Relaxed structures from a DFT study of an N vacancy near the interface of Si3N4 on the polar faces of GaN

They can include metastable forms and reference structures, such as a clean host or a free molecule. Learned potentials proposed many of the starting structures, and made any amorphous part.

A periodic cell (Ga75H21N145Si50, charge -3), relaxed in r2SCAN:
291
Lattice="11.4786 0 0 -0.4415 11.4701 0 -0.2932 -0.2245 23.9293" pbc="T T T"
H 7.322 10.292 0.025
N 10.189 1.22 0.44
N 0.07 6.636 0.514
N 9.204 4.408 0.675
N 1.702 0.444 0.831
N 7.016 1.966 0.777
N 3.857 2.712 0.835
N 0.781 3.573 0.83
N 6.166 4.973 0.759
N 3.116 5.753 0.766
N 2.208 8.891 0.763
N 10.564 9.62 0.801
N 4.327 11.101 0.775
N 8.356 7.358 0.945
N 5.305 8.078 0.88
N 7.453 10.402 1.017
Ga 8.761 2.497 1.274
Ga 1.859 7.041 1.267
Ga 0.421 1.69 1.383
Ga 5.715 3.164 1.419
Ga 10.975 4.89 1.44
Ga 4.78 6.259 1.407
Ga 10.196 7.822 1.413
Ga 0.865 10.188 1.388
Ga 9.272 10.966 1.356
Ga 6.562 0.276 1.454
Ga 3.385 0.904 1.469
Ga 2.603 4.102 1.46
Ga 7.878 5.564 1.472
Ga 3.951 9.34 1.48
Ga 7.037 8.609 1.573
N 1.827 7.138 3.193
N 8.813 2.506 3.275
N 10.991 4.87 3.347
N 9.254 10.924 3.324
N 6.56 0.202 3.4
N 3.484 0.956 3.409
N 0.371 1.765 3.353
N 5.665 3.26 3.369
N 2.576 4.019 3.394
N 7.894 5.55 3.38
N 4.854 6.319 3.364
N 10.18 7.808 3.358
N 3.961 9.387 3.389
N 0.83 10.135 3.353
N 7.043 8.609 3.468
Ga 1.684 0.459 4.006
Ga 10.107 1.235 4.01
Ga 7.03 2.003 3.981
Ga 3.899 2.75 4.034
Ga 0.794 3.557 4.036
Ga 9.243 4.28 3.999
Ga 6.125 5.032 4.028
Ga 3.051 5.83 3.964
Ga 8.406 7.326 4.043
Ga 2.163 8.878 3.982
Ga 10.563 9.605 4.026
Ga 7.481 10.426 4.025
Ga 0.161 6.624 4.144
Ga 5.26 8.087 4.054
Ga 4.366 11.171 4.061
N 6.984 1.983 5.945
N 9.148 4.24 5.933
N 3.023 5.822 5.925
N 2.155 8.931 5.927
N 1.655 0.481 5.972
N 10.086 1.198 5.97
N 3.867 2.757 5.982
N 0.729 3.617 5.99
N 6.084 5.033 5.967
N 8.311 7.331 5.969
N 5.227 8.104 5.986
N 10.527 9.531 5.979
N 7.453 10.412 5.974
N 4.34 11.174 6.002
Ga 1.551 7.099 6.358
Ga 6.556 0.207 6.608
Ga 3.424 0.971 6.619
Ga 0.352 1.792 6.629
Ga 8.75 2.475 6.594
Ga 5.647 3.246 6.594
Ga 2.528 4.061 6.593
Ga 10.836 5.019 6.642
Ga 7.857 5.545 6.57
Ga 4.757 6.315 6.596
Ga 7.009 8.619 6.582
Ga 3.89 9.376 6.603
Ga 0.789 10.136 6.612
Ga 9.238 10.855 6.618
Ga 10.156 7.617 6.699
N 1.662 7.082 8.434
N 7.853 5.566 8.52
N 4.762 6.299 8.549
N 6.973 8.628 8.533
N 6.531 0.192 8.575
N 3.429 0.972 8.583
N 0.372 1.731 8.608
N 8.734 2.494 8.556
N 5.646 3.24 8.553
N 2.557 4.021 8.563
N 10.967 4.765 8.633
N 3.871 9.357 8.55
N 0.8 10.154 8.595
N 9.201 10.916 8.583
N 10.064 7.931 8.667
Ga 9.176 4.296 9.149
Ga -0.082 6.603 9.133
Ga 5.212 8.089 9.139
Ga 10.07 1.232 9.199
Ga 6.972 1.978 9.195
Ga 3.876 2.759 9.212
Ga 6.1 5.025 9.155
Ga 2.963 5.823 9.153
Ga 8.303 7.355 9.151
Ga 2.098 8.832 9.173
Ga 7.434 10.395 9.188
Ga 4.298 11.141 9.168
Ga 1.685 0.445 9.276
Ga 0.813 3.511 9.252
Ga 10.53 9.689 9.298
N 10.045 1.246 11.15
N 9.164 4.34 11.084
N 6.116 4.995 11.112
N 2.98 5.804 11.129
N -0.07 6.635 11.076
N 8.312 7.369 11.074
N 5.228 8.054 11.085
N 4.261 11.097 11.118
N 6.973 1.958 11.174
N 3.884 2.761 11.185
N 2.125 8.827 11.164
N 7.423 10.392 11.164
N 1.705 0.437 11.292
N 0.815 3.522 11.27
N 10.544 9.75 11.349
Ga 10.942 4.867 11.637
Ga 6.468 0.144 11.713
Ga 8.752 2.56 11.71
Ga 7.84 5.62 11.732
Ga 4.768 6.259 11.692
Ga 10.076 7.9 11.72
Ga 6.979 8.594 11.714
Ga 3.904 9.283 11.736
Ga 3.483 0.97 11.841
Ga 5.659 3.233 11.783
Ga 1.659 7.052 11.811
Ga 0.33 1.713 11.867
Ga 2.585 4.057 11.917
Ga 9.12 10.998 11.874
Ga 0.914 10.104 12.003
H 0.157 1.537 13.409
N 6.084 -0.084 13.541
H 4.01 1.223 13.546
N 8.927 2.946 13.57
N 10.777 5.195 13.592
N 4.982 6.116 13.599
N 9.985 7.81 13.635
N 6.972 8.28 13.61
N 8.06 5.77 13.658
N 5.585 3.188 13.839
N 2.947 4.263 13.802
N 1.395 7.117 13.751
N 4.045 8.674 13.757
N 8.992 -0.001 13.967
H -0.027 4.529 13.993
N 1.573 9.8 13.983
H 6.553 3.408 14.088
Si 9.135 4.567 14.086
Si 8.39 7.413 14.15
H 4.249 9.621 14.113
Si 5.481 7.612 14.195
Si 4.561 4.647 14.336
Si -0.229 6.829 14.259
H 0.428 2.652 14.44
Si 5.453 1.274 14.486
Si 2.379 8.323 14.489
H 9.293 10.966 14.494
Si 6.922 11.178 14.629
Si 8.779 1.707 14.722
N 7.18 1.37 15.25
N 0.544 3.378 15.157
Si 2.172 3.884 15.261
Si 0.891 10.582 15.261
N 1.505 0.792 15.509
N 10.665 10.624 15.688
N 3.358 2.708 15.848
N 9.196 4.324 15.758
N 4.613 0.395 15.925
N 10.065 1.824 15.92
N 5.687 7.632 15.913
N 8.465 7.855 15.863
N 6.572 10.162 15.939
N -0.39 6.781 16.017
N 4.703 4.813 16.078
Si 10.602 3.443 16.169
N 2.797 8.022 16.186
Si -0.125 0.793 16.272
Si 3.007 1.146 16.29
H 9.059 5.122 16.363
N 1.95 5.232 16.4
Si 7.03 8.579 16.44
Si 9.804 7.579 16.897
Si 4.371 7.905 16.909
N 1.291 10.025 16.915
Si 5.25 10.84 16.922
H 6.385 2.003 17.012
Si 4.537 3.317 16.961
Si 0.498 5.738 17.147
Si 3.45 5.371 17.196
Si -0.363 10.192 17.308
N 11.069 4.195 17.609
Si 2.51 9.149 17.608
N 4.249 9.544 17.556
N 5.691 2.329 17.696
H 6.815 6.036 17.833
N 2.574 1.338 17.935
N 10.306 8.906 17.946
N -0.153 0.31 18.003
N 9.399 6.429 18.09
N 4.066 6.671 18.103
N 6.858 0.103 18.172
N 3.503 3.979 18.189
N 7.09 8.751 18.156
H 2.019 0.606 18.349
H 8.748 2.125 18.631
N 0.608 6.732 18.585
Si 7.928 5.981 18.792
Si 2.671 2.719 18.933
Si 7.373 10.345 18.879
Si 10.061 3.874 19.045
Si 5.919 1.262 19.135
N 9.638 2.194 19.12
N 8.355 4.413 19.324
N 2.107 8.832 19.34
Si 10.364 0.677 19.424
Si 10.57 6.501 19.372
N 8.98 10.661 19.506
Si 10.111 9.286 19.649
Si 6.505 8.112 19.722
Si 4.281 6.258 19.823
N 4.978 -0.073 19.941
Si 1.608 7.25 19.94
N 1.295 3.016 19.954
N 3.81 2.292 20.12
N 10.927 4.963 20.067
N 5.433 4.886 20.153
N 7.502 6.846 20.246
N 6.402 2.462 20.349
N 2.569 5.841 20.266
N 9.9 7.76 20.317
N 4.898 7.907 20.273
N 6.642 9.742 20.316
Si 7.123 4.022 20.433
N 2.146 0.307 20.507
Si 1.121 4.637 20.611
N -0.024 9.879 20.599
Si 1.723 10.052 20.586
Si 3.78 0.731 20.793
Si 4.901 3.355 20.75
Si 4.784 9.731 20.803
N 10.997 0.924 21.124
Si 1.134 1.589 21.053
H -0.381 10.699 21.108
N 0.71 7.351 21.544
Si 8.699 7.357 21.474
H 0.174 8.218 21.512
N 3.145 9.871 21.672
Si 7.264 10.09 21.918
N 8.372 0.275 22.149
N 7.377 4.284 22.161
N 0.772 4.818 22.309
N 9.552 6.014 22.349
N 8.206 8.737 22.308
N 4.535 3.624 22.406
N 5.533 10.144 22.395
H 7.586 0.806 22.547
N 4.087 0.934 22.463
Si 9.824 1.239 22.523
N 1.689 2.299 22.525
N 10.134 3.021 22.511
H 5.516 6.097 22.55
Si -0.158 6.23 22.652
Si 8.981 4.381 22.841
Si 0.389 3.343 23.047
Si 5.807 4.705 22.951
Si 4.064 10.83 22.967
Si 3.441 2.401 23.051
H 1.981 8.731 23.674
H 10.186 9.365 23.711
H 5.058 7.908 23.79
H 8.029 7.288 23.864

A periodic cell (Ga75H21N145Si50, charge -2, net moment 1 μB), relaxed in r2SCAN:
291
Lattice="11.4786 0 0 -0.4415 11.4701 0 -0.2932 -0.2245 23.9293" pbc="T T T"
H 7.183 10.338 0.01
N 10.148 1.254 0.434
N 0.008 6.655 0.524
N 9.176 4.428 0.689
N 10.522 9.685 0.714
N 1.67 0.449 0.832
N 6.982 1.98 0.796
N 3.823 2.725 0.844
N 0.74 3.59 0.846
N 6.105 4.988 0.769
N 4.282 11.093 0.787
N 3.014 5.8 0.885
N 8.233 7.359 0.859
N 5.218 8.088 0.888
N 2.132 8.856 0.852
N 7.389 10.42 0.994
Ga 10.068 7.888 1.24
Ga 8.726 2.525 1.277
Ga 9.207 10.996 1.3
Ga 0.388 1.695 1.373
Ga 5.679 3.179 1.427
Ga 4.717 6.272 1.432
Ga 1.727 7.037 1.429
Ga 0.817 10.198 1.389
Ga 6.511 0.293 1.467
Ga 3.352 0.91 1.469
Ga 2.565 4.099 1.485
Ga 10.939 4.918 1.462
Ga 7.826 5.572 1.465
Ga 6.959 8.629 1.539
Ga 3.876 9.343 1.515
N 9.994 7.949 3.152
N 0.347 1.76 3.339
N 8.79 2.547 3.285
N 9.186 10.986 3.269
N 6.507 0.217 3.41
N 3.46 0.951 3.409
N 5.645 3.268 3.376
N 2.564 4.001 3.415
N 10.969 4.902 3.382
N 7.862 5.562 3.374
N 4.788 6.319 3.391
N 1.608 7.073 3.406
N 6.948 8.638 3.437
N 3.862 9.36 3.43
N 0.799 10.13 3.353
Ga 10.491 9.681 3.931
Ga 1.666 0.451 4.001
Ga 10.08 1.265 3.996
Ga 7.014 2.016 3.98
Ga 3.894 2.734 4.043
Ga 0.79 3.537 4.024
Ga 9.234 4.312 4.027
Ga 6.095 5.041 4.032
Ga 2.987 5.81 4.013
Ga 8.315 7.368 3.976
Ga 7.436 10.442 3.998
Ga -0.229 6.763 4.148
Ga 5.197 8.088 4.066
Ga 2.069 8.832 4.065
Ga 4.321 11.15 4.071
N 7.046 1.994 5.945
N 8.297 7.357 5.917
N 10.51 9.699 5.893
N 7.445 10.418 5.947
N 1.705 0.409 5.968
N 10.1 1.232 5.957
N 3.943 2.702 5.99
N 0.87 3.433 5.963
N 9.344 4.338 5.975
N 6.16 5.018 5.97
N 3.092 5.747 5.958
N 5.217 8.086 5.997
N 2.068 8.739 6.011
N 4.334 11.116 6.012
Ga 10.185 7.804 6.312
Ga 6.559 0.206 6.595
Ga 3.453 0.934 6.63
Ga 0.396 1.693 6.628
Ga 8.819 2.541 6.59
Ga 5.705 3.236 6.6
Ga 2.618 3.98 6.609
Ga 7.942 5.559 6.553
Ga 4.817 6.283 6.604
Ga 6.999 8.628 6.568
Ga 3.844 9.31 6.618
Ga 0.802 10.093 6.608
Ga 9.207 10.917 6.598
Ga -0.242 4.902 6.661
Ga 1.6 6.837 6.66
N 10.164 7.847 8.404
N 8.781 2.48 8.549
N 7.91 5.549 8.498
N 7.019 8.613 8.515
N 6.563 0.183 8.563
N 3.463 0.948 8.593
N 0.413 1.697 8.611
N 5.691 3.225 8.558
N 2.607 3.992 8.581
N 11.022 4.739 8.633
N 4.818 6.271 8.557
N 1.769 7.068 8.613
N 3.912 9.34 8.562
N 0.842 10.127 8.591
N 9.23 10.89 8.564
Ga 9.231 4.281 9.131
Ga -0.026 6.577 9.128
Ga 8.394 7.345 9.058
Ga 5.259 8.066 9.138
Ga 10.109 1.206 9.194
Ga 7.018 1.964 9.187
Ga 3.925 2.731 9.224
Ga 6.164 5.01 9.153
Ga 3.049 5.774 9.22
Ga 2.156 8.838 9.228
Ga 10.563 9.62 9.208
Ga 7.461 10.381 9.175
Ga 4.339 11.122 9.17
Ga 1.722 0.415 9.289
Ga 0.864 3.477 9.268
N 8.378 7.372 11.001
N 10.086 1.23 11.142
N 9.21 4.326 11.067
N 6.167 4.981 11.111
N -0.044 6.628 11.065
N 5.268 8.035 11.082
N 4.3 11.081 11.119
N 7.014 1.945 11.167
N 3.925 2.745 11.193
N 3.032 5.781 11.171
N 2.169 8.825 11.198
N 7.451 10.38 11.15
N 1.747 0.421 11.3
N 0.855 3.506 11.275
N 10.58 9.721 11.284
Ga 10.979 4.856 11.636
Ga 6.505 0.136 11.713
Ga 8.793 2.549 11.702
Ga 7.899 5.623 11.697
Ga 4.822 6.24 11.707
Ga 10.113 7.89 11.72
Ga 7.027 8.571 11.685
Ga 3.529 0.955 11.849
Ga 5.702 3.218 11.779
Ga 1.694 7.039 11.81
Ga 3.953 9.27 11.75
Ga 9.159 10.973 11.837
Ga 0.366 1.696 11.873
Ga 2.623 4.037 11.937
Ga 0.939 10.089 12.002
H 0.197 1.517 13.412
N 6.105 -0.059 13.541
H 3.95 1.17 13.491
N 8.953 2.943 13.559
N 10.805 5.195 13.585
N 8.098 5.776 13.626
N 5.026 6.094 13.61
N 10.009 7.818 13.629
N 6.996 8.271 13.587
N 1.415 7.116 13.747
N 2.962 4.263 13.815
N 4.071 8.666 13.755
N 5.589 3.146 13.861
N 9.015 -0.004 13.958
H -0.002 4.531 13.996
N 1.585 9.804 13.978
H 6.558 3.372 14.108
Si 9.16 4.567 14.072
Si 8.413 7.415 14.142
H 4.279 9.608 14.124
Si 5.509 7.602 14.193
Si -0.208 6.83 14.259
H 0.444 2.653 14.45
Si 4.571 4.638 14.355
Si 5.519 1.29 14.512
Si 2.395 8.325 14.485
H 9.316 10.964 14.487
Si 6.951 11.175 14.626
Si 8.811 1.705 14.715
N 0.555 3.383 15.162
N 7.216 1.37 15.258
Si 2.179 3.89 15.273
Si 0.901 10.586 15.26
N 1.519 0.795 15.511
N 9.206 4.328 15.745
N 10.676 10.631 15.686
N 4.636 0.421 15.908
N 10.083 1.828 15.919
N 3.367 2.718 15.857
N 5.702 7.638 15.91
N 8.476 7.857 15.856
N 6.588 10.166 15.935
N -0.381 6.783 16.016
N 4.714 4.817 16.092
Si 10.609 3.45 16.171
N 2.81 8.029 16.181
Si -0.111 0.797 16.277
Si 3.017 1.156 16.29
H 9.058 5.124 16.35
N 1.957 5.24 16.405
Si 7.044 8.582 16.442
Si 9.811 7.58 16.896
Si 4.383 7.914 16.905
N 1.297 10.025 16.91
Si 5.266 10.851 16.918
H 6.4 2.022 17.039
Si 4.54 3.324 16.979
Si 3.455 5.38 17.204
Si 0.503 5.743 17.152
Si -0.357 10.194 17.306
N 4.256 9.559 17.545
N 11.07 4.202 17.613
Si 2.517 9.154 17.608
N 5.695 2.339 17.713
H 6.815 6.038 17.834
N 2.586 1.341 17.937
N 10.308 8.911 17.943
N -0.147 0.312 18.006
N 9.399 6.431 18.088
N 4.072 6.684 18.105
N 6.853 0.112 18.175
N 3.501 3.988 18.2
N 7.092 8.758 18.157
H 2.035 0.604 18.351
H 8.747 2.132 18.629
N 0.609 6.74 18.589
Si 7.928 5.987 18.794
Si 2.67 2.723 18.94
Si 7.37 10.354 18.881
N 9.637 2.2 19.117
Si 10.059 3.881 19.051
Si 5.914 1.269 19.15
N 8.352 4.421 19.339
N 2.107 8.842 19.342
Si 10.361 0.683 19.422
Si 10.57 6.506 19.372
N 8.977 10.667 19.503
Si 10.108 9.292 19.645
Si 6.501 8.122 19.724
Si 4.278 6.27 19.829
Si 1.605 7.261 19.946
N 4.971 -0.065 19.953
N 1.294 3.023 19.964
N 3.808 2.296 20.127
N 10.927 4.97 20.072
N 5.426 4.896 20.166
N 7.498 6.856 20.245
N 2.567 5.854 20.274
N 9.901 7.766 20.314
N 4.894 7.918 20.277
N 6.632 9.754 20.317
N 6.396 2.472 20.367
Si 7.113 4.036 20.445
N 2.137 0.317 20.518
Si 1.12 4.646 20.618
N -0.031 9.888 20.598
Si 1.716 10.061 20.589
Si 3.772 0.738 20.805
Si 4.892 3.364 20.76
Si 4.777 9.739 20.808
N 10.982 0.938 21.133
Si 1.122 1.598 21.062
H -0.39 10.706 21.11
Si 8.697 7.37 21.469
H 0.166 8.229 21.517
N 0.705 7.364 21.555
N 3.135 9.877 21.677
Si 7.257 10.1 21.917
N 8.356 0.291 22.143
N 7.356 4.304 22.179
N 0.77 4.83 22.321
N 9.544 6.027 22.35
N 8.205 8.753 22.296
N 4.507 3.637 22.414
N 5.523 10.153 22.403
H 7.562 0.821 22.525
N 4.071 0.94 22.479
Si 9.797 1.267 22.514
N 1.664 2.308 22.542
N 10.113 3.044 22.513
H 5.485 6.115 22.559
Si -0.163 6.24 22.657
Si 8.963 4.403 22.849
Si 5.775 4.721 22.956
Si 4.042 10.828 22.973
Si 3.417 2.407 23.058
Si 0.367 3.361 23.058
H 10.195 9.504 23.622
H 7.827 7.253 23.781
H 4.944 7.911 23.798
H 1.897 8.596 23.76

A periodic cell (Ga75H21N145Si50, charge -2, net moment 1 μB), relaxed in r2SCAN:
291
Lattice="11.4786 0 0 -0.4415 11.4701 0 -0.2932 -0.2245 23.9293" pbc="T T T"
H 7.274 10.253 0.031
N 10.166 1.206 0.436
N 0.04 6.607 0.526
N 9.161 4.382 0.656
N 1.694 0.413 0.822
N 6.985 1.944 0.777
N 3.84 2.7 0.839
N 0.78 3.538 0.808
N 6.132 4.968 0.766
N 3.066 5.763 0.827
N 2.177 8.842 0.825
N 10.549 9.601 0.809
N 4.304 11.076 0.782
N 8.335 7.345 0.947
N 5.284 8.061 0.91
N 7.428 10.381 1.019
Ga 8.73 2.476 1.257
Ga 9.248 10.942 1.343
Ga 0.412 1.66 1.363
Ga 5.696 3.156 1.421
Ga 10.943 4.834 1.377
Ga 4.743 6.248 1.44
Ga 1.789 7.01 1.376
Ga 10.173 7.802 1.423
Ga 0.852 10.167 1.403
Ga 6.538 0.253 1.456
Ga 3.37 0.889 1.469
Ga 2.586 4.087 1.472
Ga 7.851 5.553 1.468
Ga 3.924 9.318 1.504
Ga 7.02 8.589 1.594
N 10.933 4.731 3.239
N 0.36 1.714 3.329
N 8.78 2.463 3.254
N 1.688 7.078 3.327
N 9.234 10.908 3.309
N 6.537 0.179 3.402
N 3.476 0.946 3.411
N 5.654 3.255 3.373
N 2.564 4.007 3.406
N 7.868 5.545 3.378
N 4.801 6.31 3.402
N 10.159 7.79 3.365
N 3.922 9.356 3.414
N 0.825 10.116 3.363
N 7.027 8.59 3.49
Ga 1.681 0.438 4.007
Ga 10.095 1.217 3.996
Ga 7.007 1.982 3.974
Ga 3.891 2.744 4.038
Ga 0.785 3.5 3.993
Ga 9.199 4.24 3.961
Ga 6.101 5.034 4.037
Ga 2.989 5.824 4.027
Ga 2.12 8.837 4.031
Ga 10.553 9.601 4.014
Ga 7.468 10.412 4.025
Ga 8.406 7.316 4.067
Ga 5.242 8.076 4.077
Ga 4.344 11.149 4.067
Ga -0.027 6.431 4.19
N 6.988 1.989 5.939
N 0.782 3.525 5.946
N 9.136 4.236 5.897
N 1.687 0.494 5.972
N 10.086 1.227 5.957
N 3.887 2.785 5.986
N 6.09 5.068 5.976
N 2.93 5.886 5.985
N 8.441 7.357 5.997
N 5.258 8.11 6.008
N 2.188 8.974 5.961
N 10.541 9.671 5.955
N 7.459 10.421 5.974
N 4.354 11.194 6.008
Ga 10.928 4.981 6.381
Ga 6.566 0.217 6.606
Ga 3.445 0.997 6.619
Ga 0.367 1.769 6.622
Ga 8.754 2.494 6.581
Ga 5.667 3.271 6.59
Ga 2.529 4.079 6.592
Ga 7.9 5.578 6.557
Ga 4.728 6.33 6.606
Ga 1.475 7.244 6.599
Ga 7.065 8.611 6.583
Ga 3.925 9.396 6.617
Ga 0.818 10.178 6.622
Ga 9.23 10.907 6.614
Ga 10.379 7.801 6.7
N 8.762 2.519 8.541
N 5.671 3.257 8.549
N 11.005 4.831 8.492
N 7.883 5.588 8.505
N 7 8.646 8.534
N 6.557 0.213 8.574
N 3.454 0.993 8.584
N 0.392 1.751 8.605
N 2.581 4.043 8.562
N 4.794 6.309 8.559
N 1.744 7.123 8.59
N 3.905 9.385 8.565
N 0.827 10.184 8.614
N 9.22 10.941 8.583
N 10.095 7.965 8.679
Ga 9.237 4.335 9.089
Ga 6.138 5.041 9.145
Ga -0.048 6.63 9.126
Ga 8.339 7.376 9.132
Ga 5.239 8.103 9.139
Ga 10.09 1.256 9.191
Ga 7.001 2.002 9.183
Ga 3.896 2.781 9.205
Ga 0.817 3.56 9.204
Ga 3.013 5.829 9.194
Ga 2.141 8.885 9.23
Ga 7.457 10.411 9.186
Ga 4.326 11.166 9.171
Ga 1.712 0.475 9.283
Ga 10.553 9.719 9.309
N 9.204 4.357 11.039
N 10.069 1.262 11.14
N 6.146 5.003 11.107
N -0.052 6.65 11.074
N 8.336 7.388 11.061
N 5.249 8.066 11.087
N 4.284 11.115 11.118
N 6.998 1.976 11.161
N 3.903 2.779 11.176
N 0.833 3.545 11.237
N 3.014 5.816 11.157
N 2.151 8.861 11.202
N 7.441 10.407 11.163
N 1.735 0.457 11.294
N 10.566 9.775 11.361
Ga 10.965 4.885 11.636
Ga 6.49 0.167 11.706
Ga 8.781 2.586 11.684
Ga 7.877 5.632 11.708
Ga 4.802 6.266 11.7
Ga 10.096 7.915 11.718
Ga 7.001 8.602 11.709
Ga 3.512 0.992 11.844
Ga 0.355 1.74 11.85
Ga 5.678 3.241 11.766
Ga 1.68 7.068 11.808
Ga 3.937 9.301 11.751
Ga 2.6 4.072 11.914
Ga 9.136 11.02 11.869
Ga 0.934 10.128 12.019
H 0.195 1.548 13.391
N 6.098 -0.039 13.536
H 3.903 1.173 13.466
N 8.94 2.955 13.549
N 10.791 5.202 13.586
N 8.079 5.778 13.637
N 5.01 6.105 13.605
N 9.997 7.823 13.631
N 6.982 8.288 13.606
N 1.403 7.13 13.746
N 2.949 4.27 13.801
N 4.06 8.679 13.757
N 9.013 0.001 13.944
N 5.577 3.146 13.856
H -0.015 4.537 13.992
N 1.581 9.819 13.979
H 6.547 3.381 14.094
Si 9.149 4.576 14.076
Si 8.402 7.42 14.143
H 4.266 9.617 14.134
Si 5.495 7.61 14.196
Si 4.557 4.647 14.346
Si -0.219 6.838 14.257
H 0.437 2.658 14.441
Si 5.535 1.306 14.519
Si 2.386 8.334 14.484
H 9.311 10.971 14.483
Si 6.945 11.175 14.617
Si 8.809 1.716 14.705
N 0.547 3.387 15.153
N 7.219 1.373 15.256
Si 2.171 3.895 15.261
Si 0.891 10.589 15.263
N 1.507 0.798 15.508
N 9.198 4.325 15.746
N 10.665 10.631 15.685
N 3.359 2.72 15.844
N 4.635 0.429 15.896
N 10.078 1.829 15.909
N 5.692 7.638 15.911
N 8.469 7.856 15.858
N 6.582 10.168 15.928
N -0.389 6.783 16.014
N 4.705 4.817 16.084
Si 10.605 3.45 16.165
N 2.8 8.031 16.179
Si -0.119 0.797 16.277
Si 3.011 1.159 16.277
H 9.049 5.118 16.355
N 1.949 5.241 16.399
Si 7.036 8.582 16.438
Si 9.804 7.578 16.895
Si 4.373 7.915 16.904
N 1.287 10.025 16.91
Si 5.262 10.853 16.912
H 6.401 2.027 17.038
Si 4.533 3.323 16.969
Si 0.495 5.742 17.148
Si 3.447 5.377 17.199
Si -0.367 10.192 17.306
N 4.247 9.564 17.537
N 11.066 4.197 17.607
Si 2.508 9.154 17.605
N 5.688 2.337 17.705
H 6.81 6.037 17.829
N 2.59 1.334 17.926
N 10.302 8.906 17.944
N -0.154 0.311 18.004
N 9.395 6.426 18.086
N 4.064 6.68 18.1
N 6.853 0.107 18.17
N 3.495 3.982 18.191
N 7.085 8.756 18.153
H 2.049 0.592 18.343
N 0.601 6.733 18.587
H 8.732 2.123 18.654
Si 7.923 5.98 18.788
Si 2.67 2.714 18.931
Si 7.367 10.347 18.881
Si 10.053 3.872 19.043
Si 5.909 1.261 19.144
N 9.634 2.192 19.12
N 8.346 4.412 19.323
N 2.106 8.83 19.337
Si 10.357 0.674 19.424
Si 10.563 6.498 19.372
N 8.975 10.659 19.504
Si 10.106 9.282 19.647
Si 6.5 8.112 19.719
Si 4.274 6.259 19.822
N 4.975 -0.078 19.947
N 1.289 3.009 19.949
Si 1.601 7.249 19.942
N 3.807 2.284 20.119
N 10.921 4.96 20.066
N 5.42 4.885 20.155
N 7.495 6.845 20.242
N 2.563 5.841 20.264
N 9.893 7.756 20.317
N 4.893 7.907 20.27
N 6.637 9.741 20.317
N 6.395 2.461 20.355
Si 7.107 4.026 20.429
N 2.143 0.299 20.499
Si 1.116 4.633 20.605
N -0.029 9.873 20.596
Si 1.718 10.045 20.584
Si 3.774 0.724 20.797
Si 4.891 3.353 20.755
Si 4.778 9.725 20.806
Si 1.13 1.579 21.045
N 10.989 0.917 21.129
H -0.387 10.689 21.11
Si 8.691 7.351 21.474
H 0.163 8.212 21.519
N 0.701 7.347 21.553
N 3.137 9.863 21.673
Si 7.255 10.081 21.921
N 8.36 0.27 22.145
N 7.355 4.289 22.158
N 0.768 4.809 22.307
N 9.543 6.004 22.349
N 8.2 8.73 22.312
N 4.517 3.619 22.41
N 5.525 10.133 22.401
H 7.569 0.8 22.533
N 4.079 0.922 22.469
Si 9.805 1.237 22.515
N 1.685 2.284 22.516
N 10.121 3.013 22.506
H 5.491 6.098 22.558
Si -0.164 6.219 22.656
Si 8.96 4.373 22.829
Si 0.388 3.329 23.031
Si 5.783 4.705 22.954
Si 4.05 10.813 22.97
Si 3.43 2.388 23.053
H 1.941 8.624 23.733
H 10.179 9.341 23.719
H 5.036 7.884 23.82
H 8.008 7.287 23.868
